Relaxed structures from a DFT study of interstitial Cr in Ge4Se3S (P-1)

They can include metastable forms and reference structures, such as a clean host or a free molecule. Learned potentials proposed many of the starting structures, and made any amorphous part.

A periodic cell (CrGe32S8Se24, charge +4, atomic moments summing to 1.9 μB), relaxed in r2SCAN+rVV10:
65
Lattice="-11.7588 0.0165 -0.0215 3.5389 -2.9523 -10.8487 -3.7098 -11.5476 0.0072" pbc="T T T"
Ge -9.536 -10.246 -10.387
Ge -0.32 -13.38 -10.009
Ge -6.958 -7.66 -9.579
Ge -1.127 -7.705 -9.453
Se -8.487 -13.774 -9.397
Ge -5.954 -13.394 -9.446
Ge -3.451 -10.533 -9.395
Ge -4.557 -4.78 -9.404
Ge 1.335 -4.816 -9.425
Se -2.707 -13.811 -9.3
Se -9.472 -7.959 -9.322
Se -7.034 -5.129 -9.291
Se -5.987 -10.886 -9.247
Se -3.624 -7.992 -9.239
Se -1.182 -5.174 -9.242
Se 0.129 -11.023 -9.06
Cr -9.872 -12.429 -7.961
Se -7.878 -2.312 -7.188
S -9.931 -5.197 -7.088
S -3.083 -10.907 -6.996
Se -6.539 -7.959 -7.043
S -4.116 -5.084 -7.046
Se -1.853 -2.217 -6.979
Se -0.682 -7.955 -6.923
Ge -2.987 -13.344 -6.759
S -8.749 -10.827 -6.774
Ge -9.883 -7.609 -6.753
Ge -4.052 -7.49 -6.756
Ge -7.545 -4.798 -6.791
Ge -1.735 -4.746 -6.75
Ge -6.317 -10.477 -6.743
Ge -0.858 -10.405 -6.199
Ge -8.697 -12.998 -5.59
Ge -1.893 -7.012 -4.417
Ge -4.405 -9.753 -4.214
Ge -10.181 -9.652 -4.151
Ge -7.885 -6.911 -4.161
Ge -11.284 -3.984 -4.204
Ge -9 -1.264 -4.224
Ge -5.372 -3.98 -4.066
Se -4.32 -12.295 -3.869
S -1.97 -9.435 -3.925
Se -11.2 -6.526 -3.905
Ge -3.013 -1.326 -3.906
S -7.812 -9.333 -3.789
Se -5.358 -6.501 -3.822
S -8.895 -3.63 -3.835
Se -10.221 -12.221 -3.742
S -2.978 -3.661 -3.689
Se -10.728 -9.393 -1.668
Se -2.498 -6.467 -1.685
Se -11.772 -3.633 -1.669
Se -9.41 -0.736 -1.733
Se -4.897 -9.332 -1.642
Se -8.326 -6.469 -1.642
Se -5.916 -3.631 -1.604
Se -3.539 -0.67 -1.58
Ge -13.205 -9.78 -1.497
Ge -7.434 -9.65 -1.421
Ge -10.811 -6.865 -1.406
Ge -8.468 -3.928 -1.431
Ge -5.015 -6.807 -1.301
Ge -2.515 -3.931 -1.284
Ge -0.13 -1.146 -1.32
Ge -5.984 -1.149 -1.147

A periodic cell (CrGe32S8Se24, charge +2, atomic moments summing to 3.3 μB), relaxed in r2SCAN+rVV10:
65
Lattice="-11.7588 0.0165 -0.0215 3.5389 -2.9523 -10.8487 -3.7098 -11.5476 0.0072" pbc="T T T"
Ge -4.833 -4.543 -10.392
Ge -11.846 -13.408 -9.589
Ge -5.95 -13.46 -9.528
Ge -3.484 -10.532 -9.51
Ge -1.069 -7.673 -9.523
Ge -6.903 -7.591 -9.521
Ge 1.361 -4.809 -9.45
Ge -9.297 -10.606 -9.417
Se -2.571 -13.817 -9.255
Se -3.577 -7.999 -9.255
Se -8.453 -13.857 -9.237
Se -5.998 -10.905 -9.248
Se -0.083 -10.905 -9.223
Se -9.41 -8.047 -9.221
Se -6.99 -5.068 -9.2
Se -1.161 -5.149 -9.23
Cr -5.701 -3.704 -7.299
S -3.029 -10.92 -7.129
S -8.797 -10.817 -6.973
Se -0.655 -8.021 -7.017
Se -6.489 -7.913 -7.029
S -10.088 -5.173 -7.028
S -3.946 -5.222 -7.01
Se -7.7 -2.178 -7.001
Se -1.811 -2.206 -7.035
Ge -3.006 -13.311 -6.783
Ge -0.657 -10.544 -6.763
Ge -6.39 -10.444 -6.749
Ge -9.91 -7.601 -6.73
Ge -3.984 -7.598 -6.73
Ge -1.63 -4.736 -6.71
Ge -7.992 -4.643 -6.09
Ge -8.748 -12.958 -5.993
Ge -8.963 -1.223 -4.496
Ge -10.241 -9.649 -4.172
Ge -2.033 -6.96 -4.151
Ge -5.293 -4.08 -4.186
Ge 0.349 -4.035 -4.171
Ge -4.367 -9.731 -4.129
Ge -7.861 -6.954 -4.133
Ge -3.046 -1.218 -4.083
S -8.934 -3.612 -3.953
Se -10.198 -12.257 -3.915
Se -4.304 -12.301 -3.843
S -1.986 -9.374 -3.798
S -7.851 -9.341 -3.806
Se -5.347 -6.566 -3.823
Se -11.271 -6.532 -3.842
S -2.962 -3.601 -3.783
Se -9.476 -0.664 -1.805
Se -10.777 -9.369 -1.674
Se -8.325 -6.484 -1.653
Se -11.768 -3.611 -1.671
Se -5.904 -3.623 -1.723
Se -3.536 -0.696 -1.655
Se -4.888 -9.379 -1.621
Se -2.429 -6.494 -1.627
Ge -13.3 -9.664 -1.456
Ge -8.391 -3.987 -1.466
Ge -7.408 -9.677 -1.405
Ge -2.521 -3.983 -1.353
Ge -5.994 -1.133 -1.364
Ge -10.852 -6.838 -1.324
Ge -4.926 -6.844 -1.272
Ge -0.181 -1.112 -1.324

A periodic cell (CrGe32S8Se24, atomic moments summing to 3.4 μB), relaxed in r2SCAN+rVV10:
65
Lattice="-11.7588 0.0165 -0.0215 3.5389 -2.9523 -10.8487 -3.7098 -11.5476 0.0072" pbc="T T T"
Ge -4.75 -4.577 -10.363
Ge -5.898 -13.435 -9.563
Ge -11.87 -13.454 -9.495
Ge -3.456 -10.522 -9.473
Ge -6.908 -7.63 -9.543
Ge -1.085 -7.643 -9.508
Ge 1.321 -4.803 -9.465
Se -8.399 -13.775 -9.422
Ge -9.287 -10.665 -9.418
Se -7.021 -5.093 -9.349
Se -2.607 -13.823 -9.236
Se -5.965 -10.883 -9.239
Se -0.061 -10.936 -9.208
Se -9.41 -8.087 -9.237
Se -3.578 -8 -9.205
Se -1.19 -5.131 -9.184
Cr -5.726 -3.611 -7.563
S -3.001 -10.902 -7.087
S -9.989 -5.194 -7.079
S -8.777 -10.957 -7.002
Se -0.652 -8.018 -7.009
Se -6.523 -7.917 -7.028
S -4.009 -5.177 -6.977
Se -7.789 -2.201 -6.971
Se -1.861 -2.197 -7.041
Ge -9.885 -7.597 -6.758
Ge -3.025 -13.31 -6.743
Ge -0.615 -10.552 -6.73
Ge -6.418 -10.472 -6.731
Ge -4.014 -7.54 -6.683
Ge -1.704 -4.735 -6.67
Ge -7.835 -4.648 -6.203
Ge -8.655 -13.151 -6.034
Ge -9.101 -1.173 -4.317
Ge -10.216 -9.715 -4.207
Ge -7.866 -6.97 -4.167
Ge -2.016 -6.948 -4.159
Ge -4.326 -9.773 -4.133
Ge -5.348 -4.015 -4.129
Ge 0.37 -3.984 -4.145
Ge -3.05 -1.146 -4.105
Se -10.224 -12.29 -3.927
Se -11.263 -6.498 -3.858
S -8.972 -3.557 -3.851
Se -4.15 -12.309 -3.84
S -7.831 -9.396 -3.821
S -1.956 -9.361 -3.788
Se -5.358 -6.546 -3.811
S -3.001 -3.57 -3.771
Se -10.745 -9.369 -1.702
Se -8.342 -6.47 -1.668
Se -11.8 -3.611 -1.653
Se -5.929 -3.616 -1.663
Se -9.442 -0.668 -1.734
Se -4.876 -9.405 -1.627
Se -2.459 -6.463 -1.642
Se -3.577 -0.693 -1.589
Ge -8.435 -3.968 -1.454
Ge -7.404 -9.696 -1.422
Ge -13.261 -9.643 -1.42
Ge -2.56 -3.941 -1.373
Ge -6.031 -1.1 -1.404
Ge -4.946 -6.872 -1.287
Ge -10.847 -6.841 -1.349
Ge -0.178 -1.106 -1.309

A periodic cell (CrGe32S8Se24, charge +1, atomic moments summing to 3.9 μB), relaxed in r2SCAN+rVV10:
65
Lattice="-11.7588 0.0165 -0.0215 3.5389 -2.9523 -10.8487 -3.7098 -11.5476 0.0072" pbc="T T T"
Ge -4.803 -4.536 -10.395
Ge -5.929 -13.437 -9.552
Ge -11.826 -13.409 -9.535
Ge -3.484 -10.517 -9.506
Ge -1.075 -7.653 -9.517
Ge -6.906 -7.606 -9.547
Ge -9.304 -10.608 -9.425
Ge 1.37 -4.815 -9.423
Se -8.426 -13.813 -9.324
Se -7.016 -5.074 -9.317
Se -2.558 -13.827 -9.237
Se -5.994 -10.885 -9.249
Se -0.085 -10.897 -9.221
Se -9.413 -8.048 -9.235
Se -3.578 -7.986 -9.239
Se -1.166 -5.136 -9.208
Cr -5.797 -3.68 -7.435
S -3.027 -10.915 -7.125
S -8.826 -10.857 -6.998
Se -0.647 -8.008 -7.011
Se -6.504 -7.903 -7.04
S -10.003 -5.181 -7.023
S -3.988 -5.195 -6.978
Se -1.825 -2.195 -7.048
Se -7.745 -2.139 -6.976
Ge -3.018 -13.311 -6.768
Ge -0.655 -10.537 -6.756
Ge -6.431 -10.447 -6.74
Ge -9.891 -7.598 -6.738
Ge -3.988 -7.564 -6.706
Ge -1.677 -4.73 -6.691
Ge -8.814 -13.042 -6.036
Ge -7.881 -4.699 -6.041
Ge -9.017 -1.193 -4.441
Ge -10.213 -9.684 -4.194
Ge -7.855 -6.972 -4.161
Ge -2.029 -6.959 -4.158
Ge -5.298 -4.067 -4.16
Ge 0.358 -4.021 -4.171
Ge -4.364 -9.747 -4.121
Ge -3.046 -1.203 -4.101
Se -10.217 -12.275 -3.907
Se -11.27 -6.523 -3.851
S -8.94 -3.584 -3.918
Se -4.273 -12.304 -3.822
S -7.826 -9.387 -3.821
S -1.981 -9.367 -3.79
Se -5.348 -6.574 -3.809
S -2.955 -3.601 -3.77
Se -9.46 -0.656 -1.791
Se -10.756 -9.369 -1.694
Se -8.328 -6.478 -1.67
Se -11.77 -3.619 -1.67
Se -5.897 -3.632 -1.676
Se -4.879 -9.392 -1.617
Se -2.443 -6.495 -1.631
Se -3.53 -0.715 -1.635
Ge -8.395 -3.982 -1.456
Ge -13.277 -9.655 -1.441
Ge -7.403 -9.708 -1.418
Ge -2.526 -3.978 -1.359
Ge -5.986 -1.138 -1.353
Ge -4.936 -6.861 -1.268
Ge -10.843 -6.842 -1.337
Ge -0.168 -1.125 -1.293

A periodic cell (CrGe32S8Se24, charge +3, atomic moments summing to 2.6 μB), relaxed in r2SCAN+rVV10:
65
Lattice="-11.7588 0.0165 -0.0215 3.5389 -2.9523 -10.8487 -3.7098 -11.5476 0.0072" pbc="T T T"
Ge -9.509 -10.292 -10.395
Ge -12.053 -13.481 -9.759
Ge -6.937 -7.65 -9.585
Ge -5.987 -13.385 -9.478
Ge -1.119 -7.718 -9.473
Se -8.511 -13.703 -9.368
Ge -3.428 -10.551 -9.414
Ge 1.299 -4.822 -9.442
Ge -4.593 -4.691 -9.424
Se -2.763 -13.812 -9.308
Se -9.45 -7.997 -9.32
Se -7.056 -5.121 -9.303
Se -5.966 -10.88 -9.248
Se -3.603 -8.009 -9.239
Se -1.205 -5.184 -9.248
Se -11.575 -11.057 -9.032
Cr -9.85 -12.429 -7.769
Se -7.963 -2.343 -7.176
Se -6.513 -7.933 -7.052
S -9.967 -5.221 -7.107
S -4.13 -5.068 -7.072
S -3.048 -10.931 -7.019
Se -1.889 -2.202 -6.994
Se -0.669 -7.972 -6.946
Ge -3.021 -13.368 -6.78
Ge -9.879 -7.618 -6.763
Ge -4.043 -7.463 -6.766
Ge -7.586 -4.8 -6.802
Ge -1.76 -4.721 -6.764
S -8.618 -10.77 -6.715
Ge -6.251 -10.439 -6.732
Ge -0.826 -10.427 -6.246
Ge -8.642 -12.927 -5.532
Ge -1.901 -7.018 -4.444
Ge -9.02 -1.285 -4.271
Ge -4.428 -9.706 -4.203
Ge -10.162 -9.631 -4.165
Ge -7.879 -6.897 -4.162
Ge -11.289 -4.009 -4.212
Ge -5.392 -3.975 -4.076
S -1.971 -9.424 -3.951
Se -4.366 -12.287 -3.9
Se -11.199 -6.54 -3.914
Ge -3.011 -1.363 -3.886
S -7.794 -9.307 -3.786
Se -5.357 -6.491 -3.831
S -8.9 -3.639 -3.846
Se -10.241 -12.2 -3.73
S -2.974 -3.67 -3.696
Se -9.417 -0.731 -1.773
Se -10.727 -9.386 -1.688
Se -4.865 -9.361 -1.662
Se -2.491 -6.483 -1.696
Se -11.782 -3.62 -1.691
Se -8.326 -6.46 -1.635
Se -5.937 -3.634 -1.605
Se -3.557 -0.676 -1.601
Ge -13.222 -9.771 -1.527
Ge -7.403 -9.634 -1.423
Ge -10.807 -6.863 -1.409
Ge -8.488 -3.927 -1.427
Ge -4.999 -6.846 -1.308
Ge -2.512 -3.949 -1.28
Ge -0.138 -1.13 -1.327
Ge -6.004 -1.158 -1.131

A periodic cell (CrGe32S8Se24, charge +3, atomic moments summing to 2.6 μB), relaxed in r2SCAN+rVV10:
65
Lattice="-11.7588 0.0165 -0.0215 3.5389 -2.9523 -10.8487 -3.7098 -11.5476 0.0072" pbc="T T T"
Ge -3.745 -10.307 -10.475
Ge -7.056 -7.595 -9.65
Ge -11.708 -13.418 -9.58
Ge -5.76 -13.365 -9.469
Ge -9.256 -10.551 -9.456
Ge -1.144 -7.675 -9.515
Ge 1.326 -4.758 -9.525
Ge -4.488 -4.834 -9.412
Se -2.463 -13.765 -9.27
Se -0.03 -10.902 -9.266
Se -9.524 -8.022 -9.3
Se -7.033 -5.091 -9.263
Se -8.268 -13.82 -9.205
Se -3.67 -8.113 -9.227
Se -1.197 -5.118 -9.243
Se -5.828 -10.797 -9.15
Cr -4.609 -9.449 -7.321
S -9.986 -5.092 -7.162
Se -7.608 -2.205 -7.069
S -2.856 -10.95 -7.013
S -8.97 -10.942 -7.001
Se -0.706 -7.978 -7.034
Se -6.604 -7.928 -7.033
Se -1.668 -2.161 -7.005
S -3.994 -5.045 -6.939
Ge -2.872 -13.338 -6.754
Ge -12.289 -10.483 -6.755
Ge -9.953 -7.489 -6.83
Ge -7.613 -4.728 -6.797
Ge -1.572 -4.697 -6.737
Ge -5.101 -1.831 -6.732
Ge -6.908 -10.388 -6.043
Ge -4.03 -7.149 -5.948
Ge -7.821 -7.03 -4.551
Ge -4.182 -9.865 -4.176
Ge -10.293 -9.796 -4.205
Ge -5.444 -3.846 -4.179
Ge -8.965 -1.173 -4.179
Ge -1.951 -7.044 -4.103
Ge 0.422 -3.933 -4.15
Ge -3.03 -1.163 -4.133
S -7.807 -9.418 -3.971
Se -11.273 -6.505 -3.942
Se -5.371 -6.472 -3.917
Se -10.148 -12.305 -3.848
Se -4.222 -12.337 -3.816
S -1.852 -9.405 -3.798
S -8.948 -3.593 -3.847
S -3.054 -3.544 -3.825
Se -8.382 -6.445 -1.852
Se -10.625 -9.381 -1.68
Se -4.756 -9.435 -1.705
Se -2.408 -6.46 -1.695
Se -11.837 -3.598 -1.652
Se -5.978 -3.62 -1.673
Se -9.366 -0.701 -1.657
Se -3.512 -0.738 -1.657
Ge -8.508 -3.888 -1.489
Ge -7.232 -9.803 -1.411
Ge -13.139 -9.736 -1.379
Ge -10.867 -6.864 -1.411
Ge -2.597 -3.898 -1.428
Ge -4.828 -6.96 -1.303
Ge -6.049 -1.079 -1.34
Ge -0.101 -1.081 -1.269

A periodic cell (CrGe32S8Se24, charge +3, atomic moments summing to 2.6 μB), relaxed in r2SCAN+rVV10:
65
Lattice="-11.7588 0.0165 -0.0215 3.5389 -2.9523 -10.8487 -3.7098 -11.5476 0.0072" pbc="T T T"
Ge -1.366 -7.401 -10.251
Ge -11.798 -13.518 -9.627
Ge -5.902 -13.462 -9.595
Ge -6.916 -7.65 -9.566
Ge -9.239 -10.564 -9.489
Ge -4.641 -4.762 -9.448
Ge 1.201 -4.848 -9.386
Se -8.409 -13.768 -9.29
Se -0.038 -10.975 -9.286
Ge -3.405 -10.463 -9.348
Se -9.398 -8.04 -9.259
Se -7.154 -5.13 -9.271
Se -2.553 -13.83 -9.246
Se -5.911 -10.904 -9.205
Se -3.55 -7.887 -9.107
Se -1.37 -5.138 -9.115
Se -0.562 -8.041 -7.312
Cr -2.45 -6.481 -7.245
S -8.898 -10.927 -7.103
S -10.052 -5.133 -7.07
Se -7.653 -2.199 -7.127
S -2.961 -10.874 -7.025
Se -6.698 -8.016 -6.999
S -4.282 -5.013 -6.992
Se -1.703 -2.083 -6.982
Ge -8.851 -13.333 -6.809
Ge -2.864 -13.299 -6.751
Ge -7.658 -4.729 -6.796
Ge -6.54 -10.569 -6.708
Ge -0.619 -10.48 -6.712
Ge -9.905 -7.531 -6.724
Ge -4.558 -7.409 -5.975
Ge -1.738 -4.258 -5.891
Ge -5.452 -4.047 -4.46
Ge -12.767 -12.655 -4.183
Ge -6.874 -12.566 -4.19
Ge -10.226 -9.752 -4.172
Ge -4.286 -9.701 -4.121
Ge -7.954 -6.955 -4.149
Ge -1.98 -6.988 -4.051
Ge -11.356 -4.041 -4.12
S -3.061 -3.573 -3.959
Se -10.242 -12.297 -3.877
Se -4.351 -12.213 -3.873
S -9.044 -3.565 -3.909
S -7.834 -9.371 -3.814
S -1.912 -9.363 -3.82
Se -11.246 -6.521 -3.849
Se -5.4 -6.504 -3.83
Se -6.034 -3.588 -1.8
Se -10.719 -9.371 -1.664
Se -4.849 -9.438 -1.652
Se -11.886 -3.534 -1.726
Se -9.472 -0.676 -1.688
Se -3.599 -0.709 -1.683
Se -8.261 -6.453 -1.644
Se -2.348 -6.482 -1.573
Ge -2.59 -3.977 -1.469
Ge -8.551 -3.924 -1.502
Ge -13.237 -9.699 -1.42
Ge -7.41 -9.708 -1.437
Ge -6.109 -1.058 -1.4
Ge -10.755 -6.859 -1.294
Ge -0.22 -0.977 -1.349
Ge -4.687 -7.076 -0.726

A periodic cell (CrGe32S8Se24, charge +2, atomic moments summing to 3.3 μB), relaxed in r2SCAN+rVV10:
65
Lattice="-11.7588 0.0165 -0.0215 3.5389 -2.9523 -10.8487 -3.7098 -11.5476 0.0072" pbc="T T T"
Ge -5.955 -13.401 -9.675
Ge -11.838 -13.388 -9.585
Ge -6.914 -7.685 -9.617
Ge -9.34 -10.597 -9.547
Ge -3.429 -10.608 -9.474
Ge -1.084 -7.645 -9.525
Ge -4.498 -4.799 -9.493
Se -8.423 -13.808 -9.295
Se -5.973 -10.895 -9.305
Se -3.557 -8.06 -9.283
Ge 1.314 -4.764 -9.345
Se -2.555 -13.791 -9.239
Se -0.107 -10.894 -9.249
Se -9.415 -8.041 -9.233
Se -7.03 -5.161 -9.203
Se -1.184 -5.131 -9.247
S -8.895 -10.885 -7.17
S -3.015 -10.929 -7.082
Se -6.555 -7.962 -7.112
S -4.09 -5.17 -7.118
Se -1.711 -2.265 -7.111
Se -7.662 -2.149 -7.088
Se -0.721 -7.976 -7.018
S -10.044 -5.023 -6.975
Ge -8.851 -13.286 -6.821
Ge -6.515 -10.493 -6.831
Ge -4.032 -7.58 -6.767
Ge -1.716 -4.821 -6.758
Ge -2.899 -13.33 -6.735
Ge -0.638 -10.534 -6.728
Ge -7.675 -4.634 -6.548
Ge -10.08 -7.399 -6.337
Ge -2.917 -1.337 -4.905
Ge -11.272 -3.966 -4.26
Ge -10.218 -9.741 -4.182
Ge -2.089 -6.953 -4.212
Ge -7.854 -6.939 -4.166
Ge -5.362 -3.93 -4.172
Ge -9.037 -1.136 -4.233
Ge -4.427 -9.801 -4.123
Se -11.281 -6.529 -3.958
Se -4.335 -12.354 -3.853
Se -10.209 -12.27 -3.913
Se -5.351 -6.512 -3.867
S -8.882 -3.563 -3.928
S -2.997 -3.522 -3.878
S -2.03 -9.361 -3.818
S -7.839 -9.337 -3.848
Cr -1.882 -2.185 -2.144
Se -10.766 -9.368 -1.707
Se -8.311 -6.444 -1.702
Se -11.696 -3.695 -1.651
Se -5.894 -3.576 -1.697
Se -9.377 -0.667 -1.663
Se -3.67 -0.594 -1.68
Se -4.919 -9.403 -1.637
Se -2.441 -6.597 -1.625
Ge -13.301 -9.678 -1.459
Ge -7.429 -9.653 -1.457
Ge -8.415 -3.902 -1.526
Ge -10.789 -6.862 -1.399
Ge -6.1 -1.07 -1.409
Ge -4.968 -6.872 -1.348
Ge -2.297 -4.372 -0.582
Ge -11.58 -1.193 -0.626

A periodic cell (CrGe32S8Se24, charge +2, atomic moments summing to 3.3 μB), relaxed in r2SCAN+rVV10:
65
Lattice="-11.7588 0.0165 -0.0215 3.5389 -2.9523 -10.8487 -3.7098 -11.5476 0.0072" pbc="T T T"
Ge -11.774 -13.399 -9.561
Ge -5.848 -13.432 -9.526
Ge -7.02 -7.601 -9.539
Ge -1.045 -7.617 -9.519
Ge 1.308 -4.735 -9.467
Ge -9.3 -10.578 -9.435
Ge -3.403 -10.592 -9.401
Ge -4.574 -4.734 -9.41
Se -8.373 -13.791 -9.195
Se -2.51 -13.768 -9.187
Se -5.922 -10.9 -9.192
Se -0.056 -10.891 -9.183
Se -9.468 -8.019 -9.195
Se -7.07 -5.105 -9.153
Se -1.202 -5.101 -9.185
Se -3.537 -8.027 -9.14
S -10.006 -5.102 -7.062
S -8.844 -10.935 -7.037
S -2.971 -10.882 -7.03
Se -6.469 -8.033 -6.984
Se -0.641 -7.964 -6.99
Se -7.633 -2.175 -7.018
Se -1.714 -2.186 -7.013
S -4.029 -5.136 -6.944
Ge -8.829 -13.322 -6.718
Ge -2.911 -13.3 -6.66
Ge -6.448 -10.632 -6.691
Ge -12.345 -10.508 -6.701
Ge -9.93 -7.496 -6.747
Ge -7.665 -4.667 -6.714
Ge -1.564 -4.701 -6.669
Ge -3.949 -7.569 -6.572
Ge -7.811 -7.317 -4.843
Ge -4.988 -4.09 -4.819
Ge -10.272 -9.798 -4.117
Ge -4.288 -9.728 -4.074
Ge -1.958 -6.936 -4.058
Ge 0.412 -3.974 -4.08
Ge -9.006 -1.11 -4.088
Ge -3.073 -1.123 -4.138
S -7.858 -9.472 -3.868
Se -5.297 -6.56 -3.86
Se -10.204 -12.33 -3.823
Se -4.282 -12.258 -3.808
Se -11.2 -6.485 -3.825
S -2.9 -3.558 -3.848
S -1.914 -9.335 -3.719
Cr -7.251 -4.984 -3.563
S -9.04 -3.47 -3.612
Se -5.989 -3.633 -1.677
Se -4.848 -9.372 -1.6
Se -10.696 -9.338 -1.62
Se -2.407 -6.45 -1.576
Se -8.259 -6.408 -1.646
Se -11.881 -3.546 -1.606
Se -3.559 -0.683 -1.638
Se -9.42 -0.647 -1.586
Ge -13.22 -9.667 -1.361
Ge -7.386 -9.677 -1.429
Ge -2.641 -3.915 -1.398
Ge -10.761 -6.794 -1.339
Ge -4.893 -6.849 -1.269
Ge -6.066 -1.106 -1.346
Ge -0.172 -1.025 -1.307
Ge -8.248 -4.094 -0.689

A periodic cell (CrGe32S8Se24, charge +1, atomic moments summing to 4 μB), relaxed in r2SCAN+rVV10:
65
Lattice="-11.7588 0.0165 -0.0215 3.5389 -2.9523 -10.8487 -3.7098 -11.5476 0.0072" pbc="T T T"
Ge -1.145 -7.596 -9.56
Ge -11.788 -13.384 -9.511
Ge -5.884 -13.416 -9.499
Ge -7.015 -7.626 -9.513
Ge -9.329 -10.544 -9.397
Ge -3.467 -10.534 -9.415
Ge -4.569 -4.757 -9.404
Ge 1.296 -4.741 -9.428
Se -8.393 -13.805 -9.155
Se -2.524 -13.767 -9.164
Se -5.98 -10.887 -9.167
Se -0.089 -10.882 -9.156
Se -9.482 -7.998 -9.183
Se -7.077 -5.113 -9.195
Se -1.22 -5.079 -9.168
Se -3.623 -7.994 -9.134
S -8.891 -10.888 -7.005
S -3.015 -10.875 -7.028
Se -6.467 -8.018 -6.961
Se -0.703 -7.949 -7.008
S -10.014 -5.096 -7.04
Se -7.648 -2.179 -6.981
Se -1.741 -2.181 -6.988
S -4.026 -5.169 -6.946
Ge -8.85 -13.307 -6.681
Ge -6.496 -10.596 -6.667
Ge -0.638 -10.487 -6.667
Ge -9.964 -7.511 -6.712
Ge -7.652 -4.698 -6.743
Ge -1.585 -4.705 -6.656
Ge -2.942 -13.281 -6.645
Ge -3.903 -7.62 -6.596
Ge -5.064 -4.026 -4.882
Ge -7.808 -7.255 -4.786
Ge -10.266 -9.778 -4.095
Ge -4.33 -9.729 -4.064
Ge -1.984 -6.922 -4.074
Ge -11.355 -3.962 -4.083
Ge -3.105 -1.119 -4.111
Ge -9.024 -1.097 -4.048
Se -5.259 -6.62 -3.861
Se -10.219 -12.313 -3.78
Se -4.308 -12.265 -3.793
S -7.863 -9.438 -3.816
Se -11.226 -6.488 -3.795
S -2.977 -3.549 -3.84
S -1.948 -9.329 -3.724
Cr -7.136 -5.002 -3.535
S -9.02 -3.48 -3.539
Se -4.866 -9.389 -1.578
Se -10.739 -9.327 -1.597
Se -8.316 -6.391 -1.594
Se -2.433 -6.444 -1.578
Se -11.93 -3.55 -1.608
Se -6.025 -3.595 -1.575
Se -3.573 -0.687 -1.605
Se -9.461 -0.62 -1.563
Ge -7.397 -9.683 -1.391
Ge -13.263 -9.633 -1.362
Ge -2.692 -3.918 -1.409
Ge -4.929 -6.854 -1.295
Ge -10.798 -6.791 -1.296
Ge -6.081 -1.078 -1.289
Ge -0.211 -1.031 -1.289
Ge -8.45 -3.955 -0.996

A periodic cell (CrGe32S8Se24, charge +1, atomic moments summing to 3.9 μB), relaxed in r2SCAN+rVV10:
65
Lattice="-11.7588 0.0165 -0.0215 3.5389 -2.9523 -10.8487 -3.7098 -11.5476 0.0072" pbc="T T T"
Ge -11.804 -13.432 -9.612
Ge -5.902 -13.395 -9.6
Ge -6.951 -7.615 -9.589
Ge -9.293 -10.566 -9.496
Ge -3.489 -10.488 -9.453
Ge -1.239 -7.515 -9.545
Ge -4.632 -4.719 -9.544
Ge 1.237 -4.731 -9.449
Se -8.416 -13.755 -9.287
Se -2.546 -13.75 -9.254
Se -5.994 -10.855 -9.281
Se -7.123 -5.089 -9.267
Se -0.073 -10.902 -9.209
Se -9.457 -8.021 -9.208
Se -3.677 -7.966 -9.193
Se -1.267 -5.023 -9.193
S -8.911 -10.86 -7.118
S -3.029 -10.854 -7.076
Se -6.613 -7.962 -7.068
S -10.049 -5.065 -7.095
S -4.092 -5.116 -7.104
Se -7.684 -2.148 -7.107
Se -1.779 -2.137 -7.076
Se -0.747 -7.916 -7.024
Ge -8.881 -13.266 -6.803
Ge -6.519 -10.499 -6.766
Ge -7.661 -4.686 -6.787
Ge -2.975 -13.271 -6.729
Ge -0.682 -10.436 -6.669
Ge -1.69 -4.65 -6.655
Ge -4.116 -7.56 -6.647
Ge -10.028 -7.431 -6.598
Ge -5.222 -4.132 -5.058
Ge -10.228 -9.74 -4.185
Ge -4.39 -9.69 -4.165
Ge -2.007 -6.96 -4.155
Ge -7.887 -6.903 -4.18
Ge 0.369 -3.925 -4.156
Ge -3.188 -1.169 -4.225
Ge -9.03 -1.138 -4.174
S -3.098 -3.587 -4.064
Se -5.372 -6.489 -4.008
Se -10.215 -12.278 -3.88
Se -4.365 -12.243 -3.877
Se -11.251 -6.451 -3.908
S -1.986 -9.366 -3.849
S -7.851 -9.341 -3.831
S -8.996 -3.542 -3.848
Cr -4.168 -4.928 -2.319
Se -10.771 -9.336 -1.704
Se -8.288 -6.429 -1.687
Se -3.593 -0.746 -1.705
Se -9.473 -0.643 -1.688
Se -4.9 -9.379 -1.648
Se -11.832 -3.527 -1.631
Se -6.062 -3.493 -1.551
Ge -13.291 -9.664 -1.484
Ge -7.422 -9.743 -1.453
Se -2.357 -6.548 -1.549
Ge -10.786 -6.82 -1.388
Ge -8.523 -3.906 -1.446
Ge -6.084 -1.012 -1.364
Ge -0.222 -1.011 -1.372
Ge -4.799 -7.038 -0.691
Ge -2.316 -4.012 -0.602
